Relaxed crystal structures

TiGe2O4 (P42/mbc), relaxed in r2SCAN:
{"group": "P4_2/mbc", "cell": {"a": 8.179, "c": 5.772}, "sites": [["Ti", "4d", 0, 0.5, 0.25], ["Ge", "8h", 0.1569, 0.1703, 0], ["O", "8g", 0.6716, 0.1716, 0.25], ["O", "8h", 0.1056, 0.6219, 0]]}

Pb2TiO4 (P42/mbc), relaxed in r2SCAN:
{"group": "P4_2/mbc", "cell": {"a": 8.686, "c": 6.029}, "sites": [["Ti", "4d", 0, 0.5, 0.25], ["Pb", "8h", 0.145, 0.1581, 0], ["O", "8g", 0.6595, 0.1595, 0.25], ["O", "8h", 0.093, 0.618, 0]]}

HfTi3Sn8O16 (C222), relaxed in r2SCAN:
{"group": "C222", "cell": {"a": 12.18, "b": 12.109, "c": 6.013}, "sites": [["Hf", "2a", 0, 0, 0], ["Ti", "2b", 0, 0.5, 0], ["Ti", "2c", 0.5, 0, 0.5], ["Ti", "2d", 0, 0, 0.5], ["O", "4e", 0.1716, 0, 0], ["O", "4f", 0.1635, 0, 0.5], ["O", "4g", 0, 0.3374, 0], ["O", "4h", 0, 0.3381, 0.5], ["O", "8l", -0.0104, 0.1117, 0.7391], ["O", "8l", 0.3933, 0.0108, 0.7493], ["Sn", "8l", 0.2457, -0.093, 0.7458], ["Sn", "8l", 0.0936, 0.2608, 0.7475]]}

Ti3Sn9O16 (C222), relaxed in r2SCAN:
{"group": "C222", "cell": {"a": 12.111, "b": 12.122, "c": 5.998}, "sites": [["Sn", "2a", 0, 0, 0], ["Ti", "2b", 0, 0.5, 0], ["Ti", "2c", 0.5, 0, 0.5], ["Ti", "2d", 0, 0, 0.5], ["O", "4e", 0.1701, 0, 0], ["O", "4f", 0.1635, 0, 0.5], ["O", "4g", 0, 0.3377, 0], ["O", "4h", 0, 0.3378, 0.5], ["O", "8l", -0.0109, 0.1124, 0.7397], ["O", "8l", 0.3925, 0.0104, 0.7495], ["Sn", "8l", 0.2446, -0.0942, 0.7455], ["Sn", "8l", 0.094, 0.2605, 0.7487]]}

Ti3Sn8GeO16 (C222), relaxed in r2SCAN:
{"group": "C222", "cell": {"a": 11.982, "b": 12.066, "c": 5.897}, "sites": [["Ge", "2a", 0, 0, 0], ["Ti", "2b", 0, 0.5, 0], ["Ti", "2c", 0.5, 0, 0.5], ["Ti", "2d", 0, 0, 0.5], ["O", "4e", 0.158, 0, 0], ["O", "4f", 0.1634, 0, 0.5], ["O", "4g", 0, 0.3368, 0], ["O", "4h", 0, 0.3357, 0.5], ["O", "8l", -0.0101, 0.1072, 0.7562], ["O", "8l", 0.3904, 0.0104, 0.7502], ["Sn", "8l", 0.2402, -0.0956, 0.7512], ["Sn", "8l", 0.0953, 0.2573, 0.7519]]}

ScTi3Sn7SbO16 (P1), relaxed in r2SCAN:
{"group": "P1", "cell": {"a": 8.435, "b": 8.652, "c": 6.002, "alpha": 90, "beta": 90.1, "gamma": 89.97}, "sites": [["Sc", "1a", -0.0009, 0.501, 0.2503], ["Ti", "1a", -0.0026, 0.5057, 0.7499], ["Ti", "1a", 0.5, -0.0007, 0.2576], ["Ti", "1a", 0.5009, -0.0016, 0.7502], ["Sb", "1a", 0.157, 0.1759, -0.0039], ["Sn", "1a", 0.8553, 0.8364, 0.0018], ["Sn", "1a", 0.3491, 0.3466, 0.5], ["Sn", "1a", 0.6603, 0.6494, 0.4998], ["Sn", "1a", 0.3529, 0.6679, -0.0043], ["Sn", "1a", 0.6527, 0.3348, -0.0018], ["Sn", "1a", 0.1607, 0.8418, 0.5002], ["Sn", "1a", 0.8364, 0.1564, 0.5041], ["O", "1a", 0.1788, 0.3234, 0.2436], ["O", "1a", 0.826, 0.6726, 0.2488], ["O", "1a", 0.1755, 0.3307, 0.755], ["O", "1a", 0.8363, 0.6645, 0.7513], ["O", "1a", 0.6618, 0.1628, 0.2495], ["O", "1a", 0.336, 0.8383, 0.2482], ["O", "1a", 0.6593, 0.1636, 0.7497], ["O", "1a", 0.3344, 0.8412, 0.7509], ["O", "1a", 0.1022, 0.6222, 0.9867], ["O", "1a", 0.906, 0.3713, 0.9849], ["O", "1a", 0.1299, 0.593, 0.5161], ["O", "1a", 0.8744, 0.4019, 0.515], ["O", "1a", 0.3922, 0.1205, -0.0022], ["O", "1a", 0.5982, 0.8894, -0.002], ["O", "1a", 0.3809, 0.0969, 0.498], ["O", "1a", 0.616, 0.9041, 0.5008]]}

ScTi3Sn7SbO16 (C2/m), relaxed in r2SCAN:
{"group": "I2/m", "cell": {"a": 12.05, "b": 11.993, "c": 12.095, "beta": 92.51}, "sites": [["Sc", "4g", 0, 0.1264, 0], ["Ti", "4g", 0, 0.3753, 0], ["Ti", "4h", 0.5, 0.1307, 0], ["Ti", "4h", 0.5, 0.3773, 0], ["Sb", "4i", 0.2399, 0, 0.9195], ["Sn", "8j", 0.2504, 0.2574, 0.0969], ["Sn", "4i", 0.7343, 0, 0.4011], ["Sn", "4i", 0.0895, 0, 0.2592], ["Sn", "8j", 0.9091, 0.251, 0.2503], ["Sn", "4i", 0.5931, 0, 0.7619], ["O", "8j", 0.1777, 0.1215, 0.0078], ["O", "8j", 0.1654, 0.3752, -0.0027], ["O", "8j", 0.503, 0.1231, 0.1621], ["O", "8j", 0.5001, 0.3735, 0.162], ["O", "4i", 0.9799, 0, 0.1159], ["O", "8j", 0.0174, 0.26, 0.1122], ["O", "4i", 0.4917, 0, 0.6083], ["O", "4i", 0.3893, 0, 0.0071], ["O", "8j", 0.3923, 0.2494, 0.9885], ["O", "4i", 0.8918, 0, 0.504]]}

ScTi3Sn7SbO16 (C2/m), relaxed in PBEsol:
{"group": "I2/m", "cell": {"a": 11.942, "b": 11.98, "c": 12.004, "beta": 94.96}, "sites": [["Sc", "4g", 0, 0.1278, 0], ["Ti", "4g", 0, 0.3753, 0], ["Ti", "4h", 0.5, 0.1299, 0], ["Ti", "4h", 0.5, 0.3766, 0], ["Sb", "4i", 0.2312, 0, 0.9172], ["Sn", "8j", 0.2577, 0.2578, 0.0997], ["Sn", "4i", 0.7284, 0, 0.3989], ["Sn", "4i", 0.0909, 0, 0.2647], ["Sn", "8j", 0.9064, 0.2517, 0.2443], ["Sn", "4i", 0.5962, 0, 0.7681], ["O", "8j", 0.1777, 0.1216, 0.012], ["O", "8j", 0.1657, 0.3751, -0.0009], ["O", "8j", 0.5041, 0.1235, 0.1628], ["O", "8j", 0.5024, 0.3733, 0.1626], ["O", "4i", 0.977, 0, 0.1151], ["O", "8j", 0.0204, 0.2599, 0.1132], ["O", "4i", 0.4932, 0, 0.6089], ["O", "4i", 0.3896, 0, 0.0054], ["O", "8j", 0.391, 0.2496, 0.9848], ["O", "4i", 0.8913, 0, 0.5032]]}

AlTi3Sn7SbO16 (C2/m), relaxed in r2SCAN:
{"group": "I2/m", "cell": {"a": 11.87, "b": 11.784, "c": 12.04, "beta": 93.43}, "sites": [["Al", "4g", 0, 0.123, 0], ["Ti", "4g", 0, 0.3708, 0], ["Ti", "4h", 0.5, 0.1288, 0], ["Ti", "4h", 0.5, 0.3765, 0], ["Sb", "4i", 0.2252, 0, 0.9164], ["Sn", "8j", 0.2494, 0.2528, 0.0991], ["Sn", "4i", 0.7321, 0, 0.4001], ["Sn", "4i", 0.0909, 0, 0.2561], ["Sn", "8j", 0.9067, 0.2497, 0.2456], ["Sn", "4i", 0.5963, 0, 0.7638], ["O", "8j", 0.1641, 0.122, 0.0076], ["O", "8j", 0.1655, 0.3748, 0.0003], ["O", "8j", 0.5024, 0.1244, 0.1636], ["O", "8j", 0.5023, 0.3751, 0.1637], ["O", "4i", 0.9844, 0, 0.1045], ["O", "8j", 0.0149, 0.246, 0.1072], ["O", "4i", 0.4928, 0, 0.609], ["O", "4i", 0.3848, 0, 0.0047], ["O", "8j", 0.3898, 0.2489, 0.9875], ["O", "4i", 0.8902, 0, 0.504]]}

ScTi3Sn7SbO16 (P2/m), relaxed in r2SCAN:
{"group": "P2/m", "cell": {"a": 8.323, "b": 11.994, "c": 8.756, "beta": 89.81}, "sites": [["Sc", "2i", 0, 0.1259, 0], ["Ti", "2i", 0, 0.3745, 0], ["Ti", "2l", 0.5, 0.1313, 0.5], ["Ti", "2l", 0.5, 0.3778, 0.5], ["Sb", "2m", 0.1571, 0, 0.6778], ["Sn", "4o", 0.3486, 0.2554, 0.8451], ["Sn", "2n", 0.1359, 0.5, 0.6709], ["Sn", "2m", 0.3515, 0, 0.1711], ["Sn", "4o", 0.1587, 0.2516, 0.3407], ["Sn", "2n", 0.3533, 0.5, 0.1688], ["O", "4o", 0.1838, 0.1212, 0.8277], ["O", "4o", 0.1649, 0.3745, 0.8349], ["O", "4o", 0.663, 0.1256, 0.6599], ["O", "4o", 0.6648, 0.3761, 0.6607], ["O", "2m", 0.0978, 0, 0.1344], ["O", "4o", 0.1292, 0.2596, 0.0954], ["O", "2n", 0.0985, 0.5, 0.1177], ["O", "2m", 0.3934, 0, 0.6146], ["O", "4o", 0.3804, 0.2508, 0.5957], ["O", "2n", 0.3981, 0.5, 0.6139]]}

ScTi3Sn7SbO16 (P21), relaxed in r2SCAN:
{"group": "P2_1", "cell": {"a": 8.526, "b": 8.589, "c": 11.993, "beta": 90.22}, "sites": [["Sc", "2a", 0.7485, 0.5049, 0.1259], ["Ti", "2a", 0.7497, 0.4991, 0.3743], ["Ti", "2a", 0.7528, 0.4997, 0.6215], ["Ti", "2a", 0.7439, 0.5047, 0.8701], ["Sb", "2a", 0.9117, 0.1797, 0.0004], ["Sn", "2a", 0.5964, 0.8428, 0.0026], ["Sn", "2a", 0.0904, 0.3459, 0.2578], ["Sn", "2a", 0.4141, 0.6514, 0.2511], ["Sn", "2a", 0.8957, 0.1626, 0.5022], ["Sn", "2a", 0.6009, 0.8352, 0.5012], ["Sn", "2a", 0.0917, 0.3486, 0.7449], ["Sn", "2a", 0.4147, 0.6525, 0.7478], ["O", "2a", 0.9281, 0.3305, 0.1233], ["O", "2a", 0.5808, 0.6766, 0.1261], ["O", "2a", 0.9096, 0.3308, 0.3759], ["O", "2a", 0.5882, 0.6651, 0.3762], ["O", "2a", 0.9139, 0.336, 0.6253], ["O", "2a", 0.5864, 0.6617, 0.6249], ["O", "2a", 0.9269, 0.3372, 0.8792], ["O", "2a", 0.5894, 0.6661, 0.8758], ["O", "2a", 0.8589, 0.6281, 0.9943], ["O", "2a", 0.6554, 0.3805, 0.9905], ["O", "2a", 0.8748, 0.5984, 0.2616], ["O", "2a", 0.6259, 0.4014, 0.2591], ["O", "2a", 0.85, 0.6169, 0.5038], ["O", "2a", 0.6521, 0.3809, 0.5035], ["O", "2a", 0.8706, 0.5953, 0.7494], ["O", "2a", 0.6346, 0.4041, 0.7511]]}

ScTi3Sn7SbO16 (P2/m), relaxed in r2SCAN:
{"group": "P2/m", "cell": {"a": 8.692, "b": 11.961, "c": 8.444, "beta": 90.79}, "sites": [["Sc", "2i", 0, 0.1286, 0], ["Ti", "2i", 0, 0.377, 0], ["Ti", "2l", 0.5, 0.1262, 0.5], ["Ti", "2l", 0.5, 0.376, 0.5], ["Sn", "2m", 0.1577, 0, 0.6574], ["Sn", "4o", 0.33, 0.2523, 0.8534], ["Sn", "2n", 0.1515, 0.5, 0.6581], ["Sb", "2m", 0.3369, 0, 0.1716], ["Sn", "4o", 0.164, 0.2553, 0.3518], ["Sn", "2n", 0.3473, 0.5, 0.1585], ["O", "4o", 0.1722, 0.1238, 0.8297], ["O", "4o", 0.1586, 0.3754, 0.831], ["O", "4o", 0.6661, 0.1226, 0.6689], ["O", "4o", 0.6611, 0.3751, 0.6649], ["O", "2m", 0.112, 0, 0.1355], ["O", "4o", 0.1237, 0.2607, 0.1011], ["O", "2n", 0.0985, 0.5, 0.1205], ["O", "2m", 0.4092, 0, 0.6195], ["O", "4o", 0.3849, 0.2477, 0.5956], ["O", "2n", 0.4038, 0.5, 0.6183]]}
